Relaxed surfaces of Y2TeO6 (P212121)

Miller indices refer to the conventional cell with roughly a = 5.2 Å, b = 9.0 Å, c = 9.9 Å. A slab's termination, or an adsorbate's site, needn't be the most stable one. Unless it was free, the lattice is the bulk crystal's, which may come from another functional.

A (120) slab (72 O, 12 Te and 24 Y atoms), relaxed in r2SCAN with the first 40 atoms held:
108
Lattice="9.9444 0 0 0 13.8977 0 0 0 25.7546" pbc="T T F"
O 2.004 4.65 11.086
O 5.26 8.708 11.069
O 6.977 3.38 11.232
O 0.288 13.22 11.249
O 9.656 2.444 11.659
O 0.055 10.488 11.77
Te 1.472 11.837 11.85
O 4.276 3.411 12.003
Y 3.629 1.192 12.112
Te 3.501 5.196 12.116
O 3.197 7.109 12.146
O 7.345 7.089 12.129
O 2.968 12.936 12.238
O 5.669 13.703 12.156
O 9.889 6.542 12.316
O 2.599 10.383 12.338
Y 1.343 8.444 12.374
O 6.748 10.403 12.355
Y 0.379 4.318 12.662
Y 4.593 11.426 12.8
Y 9.565 0.59 12.955
Y 5.352 7.699 13.093
O 1.776 1.614 13.399
O 7.571 1.634 13.416
Y 6.316 3.573 13.381
O 4.917 5.475 13.438
O 7.94 12.979 13.516
O 2.373 4.928 13.626
O 8.169 4.908 13.608
Te 8.473 6.821 13.639
Y 8.601 10.825 13.642
O 0.696 12.212 13.599
O 9.248 8.606 13.752
Te 6.444 0.18 13.904
O 5.027 1.529 13.985
O 4.684 9.573 14.096
O 2.004 8.637 14.523
O 5.26 12.695 14.505
O 0.288 3.309 14.686
O 6.977 7.367 14.668
O 2.188 0.629 7.615
O 0.439 9.12 7.635
O 9.631 12.397 8.291
O 3.492 3.04 8.498
O 0.172 6.422 8.502
O 2.718 6.423 8.504
Te 1.451 7.86 8.516
O 3.034 8.963 8.498
O 4.479 13.343 8.58
O 7.383 3.228 8.691
Te 3.517 1.143 8.77
O 5.572 9.738 8.771
Y 3.725 11.087 8.874
O 0.108 2.558 8.964
Y 0.388 0.219 9.13
Y 1.287 4.475 9.056
O 6.494 6.213 9.09
Y 4.753 7.452 9.276
Y 9.603 10.612 9.31
Y 5.519 3.865 9.622
O 5.016 1.514 9.949
O 7.526 11.559 9.903
O 7.959 8.981 9.995
O 1.872 11.529 9.971
O 8.17 0.913 10.054
Te 8.514 2.837 10.124
Y 8.314 6.706 10.07
Y 6.371 13.503 10.062
O 2.409 0.952 10.247
O 0.91 8.357 10.206
O 9.279 4.627 10.334
Te 6.475 10.066 10.445
O 4.532 5.598 10.583
O 5.03 11.465 10.592
O 0.058 0.552 15.163
O 9.504 6.419 15.171
Te 1.503 1.951 15.31
O 4.307 7.39 15.421
O 5.882 3.66 15.549
O 7.382 11.065 15.508
Te 3.541 9.18 15.631
Y 3.342 5.311 15.685
O 3.198 11.104 15.7
Y 1.399 12.412 15.693
O 6.844 0.488 15.783
O 2.987 3.036 15.76
O 0.043 10.502 15.806
O 2.553 0.458 15.851
Y 0.547 8.152 16.132
Y 4.631 1.405 16.444
Y 9.726 4.565 16.479
Y 5.361 11.798 16.624
O 1.522 5.804 16.665
Y 6.259 7.542 16.698
O 5.08 9.459 16.79
Y 8.698 0.93 16.881
O 0.6 2.279 16.984
Te 8.489 10.874 16.985
O 2.41 8.789 17.064
Te 6.423 4.156 17.239
O 9.451 12.572 17.174
O 8.007 3.054 17.256
O 5.144 5.594 17.253
O 7.691 5.594 17.251
O 8.464 8.977 17.256
O 4.659 13.518 17.463
O 5.411 2.897 18.119
O 7.161 11.388 18.14

A (112) slab (96 O, 16 Te and 32 Y atoms), relaxed in r2SCAN with the first 53 atoms held:
144
Lattice="10.4896 0 0 -5.2075 13.4835 0 0 0 28.8009" pbc="T T F"
O 3.952 8.415 12.188
O 6.518 1.71 12.311
Te -1.383 10.415 12.265
O 4.946 3.902 12.465
Y 5.73 9.904 12.633
O 8.945 0.308 12.73
Y 4.923 6.184 12.717
O -0.472 12.009 12.739
O 3.766 1.609 12.766
Y 1.737 8.464 12.778
Y 1.605 12.893 12.753
Y -1.88 7.267 12.962
O -2.916 11.236 13.038
Y 8.646 2.727 13.108
O 1.998 10.684 13.305
O 0.951 0.233 13.416
O 0.295 6.917 13.479
Te 5.27 2.405 13.65
Te 1.141 5.201 13.601
O 2.79 6.239 13.614
O 1.889 3.465 13.826
O 6.247 7.967 13.79
Y -2.081 13.232 13.81
O -0.656 4.534 13.878
O -1.059 9.366 13.86
O 5.488 0.634 14.435
O 6.803 3.247 14.4
O 4.543 10.83 14.366
O 7.969 6.39 14.908
O 2.567 8.73 14.893
O 5.218 5.945 15.048
O 2.576 12.562 15.022
Y 4.791 13.154 15.019
O 9.168 1.8 15.099
Te 2.746 10.612 15.054
O 4.359 3.017 15.196
O 1.311 5.34 15.546
Te 6.466 7.34 15.622
O -1.331 12.119 15.669
O 2.305 0.828 15.822
Y 3.089 6.829 15.991
Y 2.282 3.109 16.075
Y -0.904 5.389 16.136
O -3.113 8.934 16.097
Y -1.036 9.818 16.111
O 1.097 10.716 16.088
O -4.083 12.018 16.124
Y 5.968 4.192 16.32
O 4.933 8.161 16.395
Y 0.798 13.136 16.466
O -0.643 7.609 16.663
O 8.144 3.842 16.837
O 3.592 10.642 16.774
O 4.381 3.682 7.562
O 2.559 1.492 8.026
O 2.822 12.531 8.135
O 0.093 12.091 8.343
O 2.499 5.187 8.411
O 4.04 7.854 8.362
Te 2.806 3.273 8.463
Y 4.839 5.82 8.454
O -0.878 8.97 8.663
O -3.734 11.431 8.74
O -1.25 4.806 9.003
Te 1.391 13.295 9.039
O 7.42 1.557 9.168
O 7.193 6.994 9.16
Y -2.192 12.93 9.237
Y 4.606 11.521 9.321
O 1.086 3.312 9.402
O 6.406 4.578 9.384
Y -2.829 9.298 9.368
Y 0.583 10.119 9.49
O 5.046 0.776 9.646
Y 9.43 2.559 9.603
Y 0.751 5.798 9.808
O 2.939 9.969 9.78
O 9.871 0.292 9.938
O 3.647 3.229 10.136
Te 7.877 5.544 10.178
Te 3.778 8.293 10.171
O 5.409 9.359 10.267
Y 5.842 2.751 10.442
O 4.422 6.486 10.522
O 1.938 7.664 10.469
O -1.555 11.09 10.453
O 1.711 12.392 10.627
O 1.904 0.422 10.999
O -1.102 6.426 10.978
O 8.13 3.684 11.06
O 5.199 11.798 11.501
O 0.134 9.48 11.576
Te 0.102 0.182 11.695
O -0.073 2.153 11.683
Y 2.155 2.716 11.704
O 1.29 4.865 11.727
O -2.631 9.035 11.679
O 7.008 6.036 11.823
Te 8.937 2.122 16.965
O 0.149 3.135 16.979
Te -2.584 12.812 17.015
O 9.72 0.401 17.212
O 7.151 1.484 17.233
O 3.638 4.931 17.18
O 6.807 6.238 17.179
Y 5.74 10.12 17.194
O 4.132 0.182 17.802
O 1.925 7.676 17.83
O -2.395 10.996 17.791
O 2.607 2.873 18.332
O 5.423 3.425 18.275
O -0.082 9.501 18.341
O -0.208 5.641 18.355
Y 2.081 10.141 18.363
O 1.33 12.276 18.374
Te 0.039 7.532 18.5
O -3.514 13.351 18.556
O 9.118 2.295 18.909
Te 3.866 4.275 19.012
O 6.47 8.893 19.061
Y 0.572 3.583 19.229
O 3.862 9.084 19.152
Y 7.046 6.311 19.364
O -1.662 7.754 19.384
O 5.049 11.348 19.424
Y 10.101 0.197 19.452
O 4.77 5.896 19.539
Y 6.918 2.481 19.646
Y 3.173 1.162 19.745
O 2.289 5.098 19.721
Y -1.872 10.065 19.744
O 7.481 4.451 20.114
Y 3.03 7.256 20.118
O 0.913 7.698 20.172
Te 1.096 12.598 20.2
O 7.888 0.223 20.328
O 0.999 1.693 20.285
Te 5.32 9.699 20.325
O 5.414 0.79 20.366
O -0.639 11.809 20.412
O 4.133 3.123 20.461
O 1.989 11.004 20.555
O -3.647 10.296 21.224
O 4.622 8.434 21.486

A (102) slab (72 O, 12 Te and 24 Y atoms), relaxed in r2SCAN:
108
Lattice="9.0735 0 0 0 14.4813 0 0 0 26.3448" pbc="T T F"
O 1.432 2.055 7.571
O 2.855 13.887 8.242
O 3.524 7.537 8.35
O 5.781 11.825 8.259
O 5.278 0.159 8.371
Y 3.435 1.656 8.464
O 8.441 0.692 8.684
O 0.783 7.801 8.684
O 8.947 11.594 8.786
Te 4.453 12.97 8.798
O 3.227 3.876 8.935
Y 2.145 5.944 8.943
O 5.706 5.052 9.041
Y 2.504 9.366 9.004
Te 0.345 2.267 9.074
O 0.383 4.152 9.069
Y 0.756 13.362 9.133
O 3.262 11.6 9.404
Y 5.446 7.245 9.657
O 7.463 9.066 9.78
O 5.05 2.302 9.869
O 7.631 6.569 10.003
Y 7.274 11.214 9.998
O 1.744 1.562 10.159
Te 4.619 4.135 10.241
Te 8.895 7.934 10.348
Y 6.571 0.716 10.385
O 8.083 2.469 10.441
O 4.053 8.923 10.45
O 3.766 5.874 10.607
O 5.029 13.331 10.552
O 1.138 9.313 10.708
O 1.008 6.393 10.871
O 8.028 13.471 10.858
Y 8.161 4.699 10.983
O 1.464 12.825 11.153
O 6.019 4.316 11.526
O 3.566 3.576 11.803
O 5.553 10.701 11.838
O 5.775 7.726 11.911
Y 3.521 12.328 11.909
O 8.571 8.155 12.233
O 8.355 11.263 12.154
O 0.826 3.97 12.331
Te 4.511 9.099 12.266
Te 0.065 13.038 12.432
Y 2.057 1.951 12.497
O 3.246 0.021 12.597
Y 2.556 5.749 12.576
O 0.398 0.407 12.734
O 5.864 1.031 12.668
O 3.097 10.329 12.677
Y 0.894 9.836 12.9
O 3.298 7.819 13.062
O 7.834 5.427 13.283
Y 5.43 3.41 13.444
O 4.935 12.839 13.611
O 7.634 2.917 13.667
O 1.327 12.215 13.677
O 7.783 13.225 13.747
Y 7.092 7.498 13.769
Y 6.593 11.295 13.847
Te 4.602 0.208 13.913
O 5.362 9.276 14.014
Te 9.048 4.147 14.079
O 4.034 5.091 14.112
O 3.818 1.983 14.191
Y 8.058 0.918 14.436
O 1.238 5.52 14.434
O 1.016 2.545 14.506
O 8.103 9.67 14.541
O 1.483 8.93 14.819
O 6 0.421 15.192
Y 3.624 8.547 15.362
O 5.545 6.853 15.474
O 3.491 14.257 15.487
O 5.675 3.933 15.637
O 8.302 7.372 15.738
O 0.492 14.397 15.793
O 8.59 4.323 15.895
O 3.546 10.777 15.903
Te 4.358 5.312 15.997
Y 2.035 12.53 15.96
Te 0.082 9.111 16.104
O 6.28 11.684 16.186
Y 2.738 2.032 16.347
O 3.094 6.677 16.342
O 0.513 10.944 16.475
O 2.927 4.18 16.565
Y 0.909 6.001 16.688
O 7.799 1.646 16.94
Y 5.292 14.365 17.212
Y 7.041 3.88 17.341
O 1.169 8.194 17.304
O 4.92 9.094 17.276
Te 4.882 10.979 17.271
Y 6.682 7.302 17.402
O 7.764 9.37 17.409
Te 8.989 0.276 17.547
O 4.41 1.652 17.559
O 5.32 5.445 17.66
O 3.904 12.554 17.66
Y 7.972 11.59 17.88
O 8.06 5.709 17.995
O 0.741 13.087 17.974
O 1.245 1.421 18.086
O 7.392 13.841 18.103
O 5.969 11.191 18.774

A (010) slab (48 O, 8 Te and 16 Y atoms), relaxed in r2SCAN:
72
Lattice="5.2635 0 0 0 9.9444 0 0 0 32.8534" pbc="T T F"
Y 2.735 8.609 8.096
O 1.927 2.648 8.195
O 4.756 5.312 8.15
O 1.757 6.662 8.352
O 3.809 0.55 8.636
Y 2.806 4.558 8.79
O 1.328 9.942 8.895
O 4.493 7.927 9.03
Te 0.212 6.365 9.529
Te 2.422 1.488 9.58
O 3.505 2.953 10.187
O 1.264 4.978 10.401
Y 5.129 9.615 10.535
O 4.026 5.679 10.648
O 0.927 1.81 10.783
O 1.008 7.546 10.806
O 3.033 0.304 11.027
Y 5.065 3.585 11.617
Y 2.415 6.303 12.202
O 0.431 9.659 12.739
O 3.636 2.354 12.933
O 3.572 8.16 12.885
O 1.413 4.27 13.132
Y 2.517 0.374 13.205
O 3.902 4.911 13.395
O 0.857 6.977 13.663
Te 5.045 8.477 14.104
Te 2.831 3.493 14.222
O 1.73 2.002 14.628
O 3.973 9.889 14.932
Y 0.098 5.356 15.101
O 1.212 9.242 15.182
O 4.271 7.348 15.426
O 4.29 3.203 15.462
O 2.166 4.683 15.568
Y 0.19 1.342 16.133
Y 2.822 8.603 16.72
O 4.798 5.262 17.285
O 1.639 2.597 17.427
O 1.658 6.741 17.391
O 3.843 0.703 17.672
Y 2.73 4.588 17.753
O 1.341 0.056 17.922
O 4.362 7.942 18.226
Te 0.199 6.451 18.632
Te 2.413 1.467 18.75
O 3.489 2.967 19.191
O 1.27 5.034 19.458
Y 5.149 9.57 19.648
O 4.044 5.674 19.721
O 1.004 7.591 19.921
O 0.941 1.785 19.968
O 3.063 0.285 20.114
Y 5.047 3.641 20.651
Y 2.434 6.359 21.237
O 0.401 9.64 21.826
O 3.64 2.398 22.048
O 3.559 8.135 22.07
O 1.395 4.265 22.206
Y 2.497 0.329 22.318
O 3.896 4.966 22.452
O 0.873 6.991 22.666
Te 2.844 3.58 23.325
Te 5.054 8.456 23.273
O 1.861 2.018 23.824
O 3.96 0.002 23.958
Y 0.175 5.386 24.063
O 1.177 9.394 24.217
O 4.389 3.282 24.501
O 2.124 4.632 24.703
O 4.559 7.296 24.658
Y 0.103 1.335 24.757
